Relaxed structures from a DFT study of SiH3SiHSiH3 adsorbed on Co/Si-terminated CoSi(100)

They can include metastable forms and reference structures, such as a clean host or a free molecule. Learned potentials proposed many of the starting structures, and made any amorphous part.

A slab (Co48H7Si51), relaxed in rev-vdW-DF2 with the first 48 atoms held:
106
Lattice="12.4992 0 0 -3.1248 9.3744 0 0 0 25" pbc="T T F"
Co 0 2.219 6
Co 6.25 2.219 6
Co 3.125 5.344 6
Co 9.374 5.344 6
Co 0 8.469 6
Co 6.25 8.469 6
Si 0.983 0 6.055
Si 7.232 0 6.055
Si 4.107 3.125 6.055
Si 10.357 3.125 6.055
Si 0.983 6.25 6.055
Si 7.232 6.25 6.055
Si 4.687 0.58 6.874
Si 10.937 0.58 6.874
Co 2.468 1.562 6.929
Co 8.718 1.562 6.929
Si 1.562 3.704 6.874
Si 7.812 3.704 6.874
Co -0.657 4.687 6.929
Co 5.593 4.687 6.929
Si -1.562 6.829 6.874
Si 4.687 6.829 6.874
Co 2.468 7.812 6.929
Co 8.718 7.812 6.929
Co 4.687 2.468 8.21
Co 10.937 2.468 8.21
Co 1.562 5.593 8.21
Co 7.812 5.593 8.21
Co -1.562 8.718 8.21
Co 4.687 8.718 8.21
Si 0.58 1.562 8.264
Si 6.829 1.562 8.264
Si 3.704 4.687 8.264
Si 9.954 4.687 8.264
Si 0.58 7.812 8.264
Si 6.829 7.812 8.264
Co 5.344 0 9.139
Co 11.594 0 9.139
Si 3.125 0.983 9.084
Si 9.374 0.983 9.084
Co 2.219 3.125 9.139
Co 8.469 3.125 9.139
Si 0 4.107 9.084
Si 6.25 4.107 9.084
Co -0.906 6.25 9.139
Co 5.344 6.25 9.139
Si 3.125 7.232 9.084
Si 9.374 7.232 9.084
Co 0.018 2.227 10.43
Co 6.258 2.217 10.422
Co 3.137 5.331 10.422
Co 9.381 5.353 10.425
Co 0.018 8.465 10.415
Co 6.256 8.464 10.422
Si 0.99 0.008 10.485
Si 7.227 0 10.495
Si 4.113 3.117 10.5
Si 10.365 3.133 10.486
Si 0.984 6.25 10.495
Si 7.232 6.253 10.491
Si 4.699 0.562 11.307
Si 10.947 0.577 11.29
Co 2.5 1.526 11.312
Co 8.718 1.56 11.315
Si 1.585 3.686 11.301
Si 7.825 3.69 11.317
Co 5.619 4.651 11.316
Si -1.538 6.833 11.294
Si 4.687 6.802 11.303
Co 2.481 7.779 11.31
Co 8.708 7.83 11.335
Co -0.656 4.691 11.359
Co 11.01 2.45 12.614
Co 4.756 2.483 12.628
Co 1.604 5.595 12.601
Co 7.848 5.615 12.619
Co -1.521 8.711 12.586
Co 4.715 8.71 12.607
Si 9.954 4.698 12.75
Si 6.843 7.763 12.836
Si 0.637 1.498 12.86
Si 6.874 1.547 12.895
Si 3.729 4.665 12.851
Si 0.604 7.777 12.893
Si 9.409 0.856 13.396
Co 2.224 3.05 13.402
Co 5.335 6.172 13.418
Si 9.439 7.193 13.435
Co 2.211 9.314 13.402
Si 3.229 0.924 13.476
Co 8.575 3.019 13.532
Si 0.118 4.016 13.471
Si 6.366 4.056 13.47
Co -0.931 6.175 13.547
Si 3.204 7.173 13.472
Co 8.442 9.309 13.565
Si 10.413 2.964 14.898
H 8.722 8.644 14.924
H -0.619 6.702 14.957
H 8.606 3.157 15.089
Si -1.33 5.171 15.582
Si 11.332 0.907 15.661
H 0.141 1.225 16.329
H 9.992 5.745 16.326
H -0.235 4.977 16.586
H 10.462 0.227 16.676

A slab (Co48H7Si51), relaxed in rev-vdW-DF2 with the first 48 atoms held:
106
Lattice="12.4992 0 0 -3.1248 9.3744 0 0 0 25" pbc="T T F"
Co 0 2.219 6
Co 6.25 2.219 6
Co 3.125 5.344 6
Co 9.374 5.344 6
Co 0 8.469 6
Co 6.25 8.469 6
Si 0.983 0 6.055
Si 7.232 0 6.055
Si 4.107 3.125 6.055
Si 10.357 3.125 6.055
Si 0.983 6.25 6.055
Si 7.232 6.25 6.055
Si 4.687 0.58 6.874
Si 10.937 0.58 6.874
Co 2.468 1.562 6.929
Co 8.718 1.562 6.929
Si 1.562 3.704 6.874
Si 7.812 3.704 6.874
Co -0.657 4.687 6.929
Co 5.593 4.687 6.929
Si -1.562 6.829 6.874
Si 4.687 6.829 6.874
Co 2.468 7.812 6.929
Co 8.718 7.812 6.929
Co 4.687 2.468 8.21
Co 10.937 2.468 8.21
Co 1.562 5.593 8.21
Co 7.812 5.593 8.21
Co -1.562 8.718 8.21
Co 4.687 8.718 8.21
Si 0.58 1.562 8.264
Si 6.829 1.562 8.264
Si 3.704 4.687 8.264
Si 9.954 4.687 8.264
Si 0.58 7.812 8.264
Si 6.829 7.812 8.264
Co 5.344 0 9.139
Co 11.594 0 9.139
Si 3.125 0.983 9.084
Si 9.374 0.983 9.084
Co 2.219 3.125 9.139
Co 8.469 3.125 9.139
Si 0 4.107 9.084
Si 6.25 4.107 9.084
Co -0.906 6.25 9.139
Co 5.344 6.25 9.139
Si 3.125 7.232 9.084
Si 9.374 7.232 9.084
Co 0.004 2.214 10.417
Co 6.261 2.209 10.422
Co 3.14 5.344 10.42
Co 9.388 5.347 10.428
Co 0.012 8.475 10.437
Co 6.262 8.47 10.418
Si 0.986 0.004 10.495
Si 4.105 3.126 10.495
Si 10.352 3.121 10.49
Si 0.988 6.252 10.49
Si 7.233 6.254 10.494
Si 4.113 9.37 10.498
Si 4.707 0.566 11.299
Si 10.949 0.562 11.313
Co 8.733 1.53 11.315
Si 1.577 3.708 11.3
Si 7.811 3.691 11.296
Co -0.65 4.664 11.293
Co 5.602 4.662 11.302
Si -1.55 6.817 11.302
Si 4.703 6.818 11.303
Co 2.506 7.78 11.312
Co 8.726 7.811 11.333
Co 2.467 1.558 11.36
Co 4.731 2.478 12.6
Co 10.956 2.469 12.615
Co 1.603 5.594 12.602
Co 7.845 5.601 12.603
Co -1.488 8.721 12.65
Co 4.767 8.743 12.623
Si 0.566 1.613 12.753
Si 0.642 7.767 12.841
Si 6.851 1.552 12.857
Si 3.735 4.661 12.886
Si 9.991 4.653 12.863
Si 6.884 7.802 12.866
Co 8.451 3.08 13.394
Si 0.046 4.09 13.446
Co -0.923 6.206 13.422
Co 5.34 6.2 13.404
Si 9.438 7.113 13.441
Co 2.231 9.305 13.398
Si 3.245 0.903 13.48
Si 9.441 0.952 13.522
Co 2.209 3.056 13.526
Si 6.328 4.065 13.458
Si 3.238 7.182 13.466
Co 8.569 9.289 13.557
H 2.5 3.591 14.937
Si -2.027 9.231 14.86
H 9.249 0.715 15.233
Si 10.76 0.114 15.556
Si 1.817 2.068 15.565
H -1.734 8.182 15.91
H 0.644 2.646 16.309
H 7.149 8.285 16.309
H 11.091 1.199 16.533
H 2.912 1.885 16.573
